Relaxed surfaces of BaSeO4 (I41/a)

Miller indices refer to the conventional cell with roughly a = 5.5 Å, c = 12.9 Å. A slab's termination, or an adsorbate's site, needn't be the most stable one. Unless it was free, the lattice is the bulk crystal's, which may come from another functional.

A (001) slab (4 Ba, 16 O and 4 Se atoms), relaxed in r2SCAN:
24
Lattice="5.4178 0 0 0 5.4178 0 0 0 27.3764" pbc="T T F"
O 1.468 0.782 7.947
O 3.95 1.927 7.947
Ba 0 4.063 8.849
Se 2.709 1.354 8.853
O 3.273 0.097 9.779
O 2.145 2.612 9.779
O 0.498 0.074 11.141
O 4.92 2.635 11.141
Se 0 1.354 12.051
Ba 2.709 4.063 12.074
O 4.144 0.868 12.972
O 1.274 1.841 12.972
O 4.144 3.576 14.404
O 1.274 4.55 14.404
Ba 2.709 1.354 15.302
Se 0 4.063 15.325
O 0.498 2.783 16.235
O 4.92 5.344 16.235
O 3.273 2.806 17.597
O 2.145 5.32 17.597
Ba 0 1.354 18.528
Se 2.709 4.063 18.523
O 1.468 3.491 19.429
O 3.95 4.635 19.429

A (112) slab (8 Ba, 32 O and 8 Se atoms), relaxed in r2SCAN with the first 20 atoms held:
48
Lattice="7.5402 0 0 0 7.6619 0 0 0 28.7723" pbc="T T F"
O 7.077 2.304 12.132
Ba 1.885 0.958 12.736
Se 5.655 2.873 12.736
Se 1.885 4.789 12.736
O 2.964 6.032 12.712
Ba 5.655 6.704 12.736
O 4.576 1.63 12.761
O 0.463 5.358 13.341
O 2.386 3.546 13.693
O 5.814 3.443 14.273
O 7.32 0.388 14.499
O 3.208 0.285 15.08
O 5.13 6.135 15.432
Se 7.479 0.958 16.036
O 1.018 2.201 16.012
Ba 3.709 2.873 16.036
Ba 7.479 4.789 16.036
Se 3.709 6.704 16.036
O 2.629 5.461 16.06
O 6.057 1.527 16.64
O 3.586 0.143 8.033
O 7.167 0.254 8.495
O 1.225 5.7 8.762
O 4.782 2.308 9.249
Se 3.717 1.037 9.377
O 6.267 5.498 9.423
Se 7.522 6.593 9.374
Ba 7.41 2.821 9.506
Ba 3.669 5.124 9.516
O 2.29 1.745 9.853
O 4.126 7.632 10.594
O 0.267 7.083 10.936
O 1.719 4.206 11.211
O 5.175 4.108 11.76
O 0.419 7.385 17.013
O 3.875 7.286 17.561
O 5.327 4.409 17.836
O 1.467 3.861 18.179
O 3.304 2.086 18.92
Ba 5.724 1.01 19.266
O 6.867 5.995 19.349
Ba 1.925 6.369 19.256
Se 1.876 2.794 19.395
Se 5.612 4.899 19.398
O 0.811 1.523 19.524
O 4.369 5.793 20.01
O 5.967 3.577 20.278
O 2.008 3.688 20.739

A (114) slab (10 Ba, 40 O and 10 Se atoms), relaxed in r2SCAN with the first 28 atoms held:
60
Lattice="7.6619 0 0 3.831 10.0441 0 0 0 29.9539" pbc="T T F"
O 8.05 7.909 12.146
O 1.63 2.808 12.212
O 6.032 4.314 12.787
O 4.116 1.939 12.949
O 11.105 9.257 12.854
O 5.358 6.883 13.015
Se 4.789 5.341 13.119
Ba 8.62 5.341 13.119
Ba 6.704 8.902 14.358
Se 10.535 8.902 14.358
O 7.377 2.26 14.528
O 9.966 7.361 14.462
O 4.219 4.986 14.623
O 9.292 9.93 14.689
O 2.201 1.391 15.265
O 7.274 6.335 15.331
O 4.116 9.061 15.426
O 1.527 3.96 15.492
Se 0.958 2.419 15.596
Ba 4.789 2.419 15.596
Ba 2.873 5.98 16.835
Se 6.704 5.98 16.835
O 6.135 4.438 16.939
O 7.377 9.382 17.005
O 8.05 2.064 17.1
O 5.461 7.007 17.166
O 9.863 8.513 17.742
O 3.443 3.412 17.808
O 7.839 4.858 8.069
Se 6.884 4.692 9.385
O 5.521 5.661 9.415
Ba 2.73 4.712 9.496
O 6.381 3.146 9.588
O 7.491 8.145 9.576
O 9.981 7.269 10.311
O 3.434 2.263 10.364
O 7.905 5.072 10.647
O 9.341 9.807 10.626
Ba 5.049 8.078 10.687
Se 8.708 8.301 10.655
Se 2.889 1.816 11.84
O 2.289 0.273 11.856
Ba 6.62 1.78 11.866
O 3.57 5.209 12.019
O 7.923 6.112 17.935
O 5.373 1.004 18.098
Ba 4.873 9.541 18.088
Se 8.604 9.505 18.114
O 2.152 1.514 19.328
Se 2.785 3.02 19.299
Ba 6.444 3.243 19.267
O 3.588 6.249 19.307
O 9.174 4.052 19.643
O 8.059 9.058 19.59
O 4.002 3.176 20.378
O 5.112 8.175 20.366
O 5.972 5.659 20.539
Ba 8.763 6.609 20.458
Se 4.609 6.629 20.569
O 3.654 6.463 21.885

A (001) slab (6 Ba, 24 O and 6 Se atoms), relaxed in r2SCAN with the first 16 atoms held:
36
Lattice="5.4178 0 0 0 5.4178 0 0 0 33.8709" pbc="T T F"
O 4.136 0.878 12.982
O 1.282 1.831 12.982
O 4.136 3.587 14.394
O 1.282 4.54 14.394
Ba 2.709 1.354 15.312
Se 0 4.063 15.312
O 0.476 2.782 16.229
O 4.941 5.345 16.229
O 3.185 2.782 17.642
O 2.233 5.345 17.642
Ba 0 1.354 18.559
Se 2.709 4.063 18.559
O 1.427 3.587 19.476
O 3.99 4.54 19.476
O 1.427 0.878 20.889
O 3.99 1.831 20.889
O 1.467 0.783 7.949
O 3.95 1.926 7.949
Se 2.709 1.354 8.854
Ba 0 4.063 8.855
O 3.27 0.097 9.781
O 2.147 2.612 9.781
O 0.488 0.071 11.153
O 4.93 2.638 11.153
Se 0 1.354 12.064
Ba 2.709 4.063 12.074
Se 2.709 1.354 21.807
Ba 0 4.063 21.797
O 3.197 0.071 22.718
O 2.221 2.638 22.718
O 0.561 0.097 24.09
O 4.856 2.612 24.09
Se 0 1.354 25.016
Ba 2.709 4.063 25.016
O 4.176 0.783 25.921
O 1.241 1.926 25.921
